Relaxed point defects in SrGaSbO (P63mc)

Each is one defect in a periodic cell, named by the atoms that it adds and removes. Nearby atoms may have rearranged, and its site needn't be the most stable one. Unless it was free, the lattice is the bulk crystal's, which may come from another functional.

O in place of one Ga atom (Ga13O15Sb14Sr14, charge -4, atomic moments summing to 0.5 μB), loosely relaxed in r2SCAN+rVV10:
56
Lattice="2.0993 10.9083 0 -8.3972 7.2722 0 -2.0993 3.6361 12.2027" pbc="T T T"
Sr 0.007 2.426 0.041
Sr -2.109 6.103 0.026
Sr -4.199 9.669 0.005
Sr 0.026 9.732 0.025
Sr -2.1 13.368 0.014
O -4.225 4.909 0.576
O -4.161 12.113 0.601
O -6.303 15.744 0.638
O 0.024 4.883 0.664
O -6.302 8.494 0.689
O -2.077 8.513 0.677
O 0.014 12.142 0.683
Ga -4.182 4.879 2.451
Ga 0.031 4.888 2.539
Ga -2.079 8.524 2.549
Ga -4.188 12.119 2.473
Ga -6.282 15.783 2.513
Ga -6.289 8.523 2.565
Ga 0.013 12.162 2.562
Sb -4.19 14.555 3.536
Sb -2.109 3.692 3.557
Sb -4.2 7.282 3.566
Sb 0.007 7.305 3.6
Sb -2.104 10.943 3.603
Sb -6.276 10.955 3.601
Sb -6.304 18.185 3.582
O -8.407 10.024 5.922
Sr -4.141 4.834 6.171
Sr -2.243 8.5 6.259
Sr -4.203 12.201 6.253
Sr -6.586 8.645 6.433
Sr -8.343 12.24 6.365
Sr 0.247 12.292 6.408
Sr -6.301 16.099 6.449
O -2.158 6.111 6.841
O -4.24 9.796 6.85
O -2.145 13.376 6.83
O -0.227 9.59 6.888
O -6.189 13.545 6.865
O -3.992 16.904 6.892
O -6.339 18.471 7.507
Ga -2.125 5.96 8.72
Ga -4.312 9.805 8.724
Ga -6.248 13.354 8.73
Ga -2.056 13.394 8.706
Ga -8.49 16.95 8.744
Ga -4.102 16.975 8.754
Sb -1.879 3.481 9.521
Sb -6.563 10.851 9.532
Sb -6.279 18.223 9.597
Sb -2.153 10.957 9.745
Sb -8.42 14.493 9.744
Sb -4.114 7.356 9.756
Sb -4.148 14.555 9.791
Sr -8.427 9.703 12.122
Sr -8.362 16.973 12.173

Sb in place of one Sr atom (Ga14O14Sb15Sr13, charge -4, atomic moments summing to 0.5 μB), relaxed in r2SCAN+rVV10:
56
Lattice="2.0993 10.9083 0 -8.3972 7.2722 0 -2.0993 3.6361 12.2027" pbc="T T T"
Sr -6.351 13.303 0.019
Sr -6.373 5.971 0.058
Sr -2.384 6.184 0.1
Sr -4.333 9.76 0.07
Sr -0.102 9.303 0.249
Sr -2.087 13.22 0.226
Sb 0.282 2.973 0.269
O -0.403 11.617 0.63
O -4.337 4.78 0.74
O -4.237 12.163 0.732
O -0.167 6.234 0.849
O -2.341 8.527 0.814
O -6.241 15.646 0.768
O -5.651 8.007 0.893
Ga -1.308 1.537 1.742
Ga -0.152 4.924 2.21
Ga -4.269 4.803 2.612
Ga -6.141 8.348 2.618
Ga -4.205 12.069 2.615
Ga -6.326 15.685 2.638
Ga -2.167 8.557 2.687
Sb -2.152 3.527 3.431
Sb -6.407 10.874 3.455
Sb -6.308 18.17 3.494
Sb -2.062 10.985 3.622
Sb -0.061 7.296 3.731
Sb -4.253 14.494 3.691
Sb -4.102 7.166 3.814
Sr -8.424 12.103 5.979
Sr -0.018 12.144 5.987
Sr -6.344 8.447 6.077
Sr -4.169 12.007 6.119
Sr -4.199 4.813 6.197
Sr -2.079 8.475 6.226
Sr -6.337 15.723 6.15
O -6.278 13.234 6.615
O -8.427 9.691 6.691
O 0.016 9.795 6.699
O -2.103 13.309 6.719
O -4.24 16.949 6.732
O -2.099 5.984 6.82
O -4.265 9.594 6.767
Ga -6.277 13.307 8.477
Ga -4.284 9.587 8.631
Ga -8.481 9.696 8.56
Ga -2.082 13.298 8.587
Ga -8.379 17.014 8.558
Ga -4.185 16.954 8.605
Ga -2.069 6.012 8.699
Sb -8.297 14.58 9.516
Sb -6.345 10.918 9.593
Sb -2.141 10.876 9.587
Sb -4.201 14.503 9.617
Sb -6.272 18.187 9.649
Sb -2.118 3.592 9.74
Sb -4.183 7.211 9.774

Sr in place of one Sb atom (Ga14O14Sb13Sr15, charge -3), relaxed in r2SCAN+rVV10:
56
Lattice="2.0993 10.9083 0 -8.3972 7.2722 0 -2.0993 3.6361 12.2027" pbc="T T T"
Sr -6.23 13.348 0.075
Sr -2.052 13.366 0.206
Sr -2.065 6.147 0.321
O -6.282 15.72 0.333
O 0.072 12.196 0.421
Sr -4.259 9.602 0.544
O -4.196 4.881 0.713
O 0.061 4.927 0.714
O -6.509 8.406 0.695
O -4.152 12.164 0.8
O -1.922 8.574 0.853
Ga -6.269 16.236 2.155
Ga 0.513 12.055 2.266
Ga -6.965 8.122 2.547
Ga 0.082 4.891 2.6
Ga -4.196 4.951 2.6
Ga -1.891 8.557 2.734
Ga -4.198 12.264 2.676
Sb -2.107 3.601 3.476
Sb -4.2 7.443 3.455
Sb -6.258 10.803 3.493
Sb 0.29 7.353 3.649
Sb -1.914 11.085 3.578
Sb -4.345 14.766 3.582
Sr -6.914 17.794 4.556
Sr -4.212 4.954 6.005
Sr -6.183 8.456 5.972
O -8.623 8.74 5.995
Sr -8.442 12.072 5.984
Sr -2.054 8.519 6.104
Sr -4.291 12.047 6.063
Sr -0.409 12.262 6.539
O -2.079 6.134 6.653
O 0.172 9.683 6.654
Sr -6.174 15.384 6.671
O -4.229 16.947 6.727
O -4.188 9.708 6.785
O -2.493 13.556 6.823
O -6.345 13.019 6.944
Ga -8.112 9.703 8.015
Ga -2.095 6.046 8.526
Ga -8.261 17.04 8.565
Ga -4.189 17.048 8.62
Ga -4.202 9.725 8.659
Ga -2.311 13.521 8.694
Ga -6.342 13.075 8.832
Sb -1.99 3.559 9.35
Sb -2.03 10.953 9.544
Sb -4.143 7.294 9.624
Sb -8.376 14.577 9.6
Sb -6.217 18.354 9.596
Sb -4.384 14.66 9.788
Sb -6.112 10.865 10.067
Sr -2.053 6.163 12.127
Sr -8.361 9.7 12.143
Sr -2.082 13.393 12.113

Sr in place of one Sb atom (Ga14O14Sb13Sr15, charge -2, atomic moments summing to 0.6 μB), relaxed in r2SCAN+rVV10:
56
Lattice="2.0993 10.9083 0 -8.3972 7.2722 0 -2.0993 3.6361 12.2027" pbc="T T T"
Sr -6.239 13.375 0.05
Sr -2.062 13.363 0.133
Sr -2.045 6.144 0.286
O 0.054 12.156 0.424
O -6.307 15.781 0.379
Sr -4.251 9.626 0.471
O -4.164 4.864 0.7
O 0.079 4.903 0.703
O -6.467 8.414 0.717
O -1.946 8.584 0.841
O -4.164 12.182 0.775
Ga -6.347 16.203 2.2
Ga 0.411 11.939 2.256
Ga -4.153 4.894 2.576
Ga 0.091 4.855 2.579
Ga -6.816 8.146 2.589
Ga -4.211 12.282 2.642
Ga -1.928 8.574 2.714
Sb -2.058 3.522 3.477
Sb -4.162 7.38 3.479
Sb -6.233 10.818 3.517
Sb -4.35 14.814 3.541
Sb 0.252 7.345 3.614
Sb -1.949 11.098 3.593
Sr -6.862 17.845 4.638
Sr -4.223 4.965 6.034
Sr -6.158 8.477 6.019
O -8.612 8.785 6.02
Sr -8.444 12.065 6
Sr -2.043 8.526 6.134
Sr -4.292 12.046 6.094
O -2.074 6.128 6.644
Sr -0.409 12.283 6.572
O 0.191 9.7 6.652
Sr -6.178 15.374 6.685
O -4.26 16.962 6.714
O -4.168 9.716 6.805
O -2.496 13.566 6.818
O -6.356 13.014 6.938
Ga -8.118 9.722 8.031
Ga -2.094 6.046 8.519
Ga -8.252 17.044 8.567
Ga -4.204 17.062 8.61
Ga -4.196 9.725 8.681
Ga -2.324 13.537 8.692
Ga -6.359 13.065 8.826
Sb -2 3.57 9.356
Sb -2.024 10.96 9.529
Sb -4.143 7.285 9.616
Sb -8.384 14.578 9.59
Sb -6.221 18.369 9.598
Sb -4.406 14.665 9.762
Sb -6.115 10.864 10.071
Sr -2.056 6.127 12.133
Sr -2.115 13.377 12.053
Sr -8.351 9.699 12.165
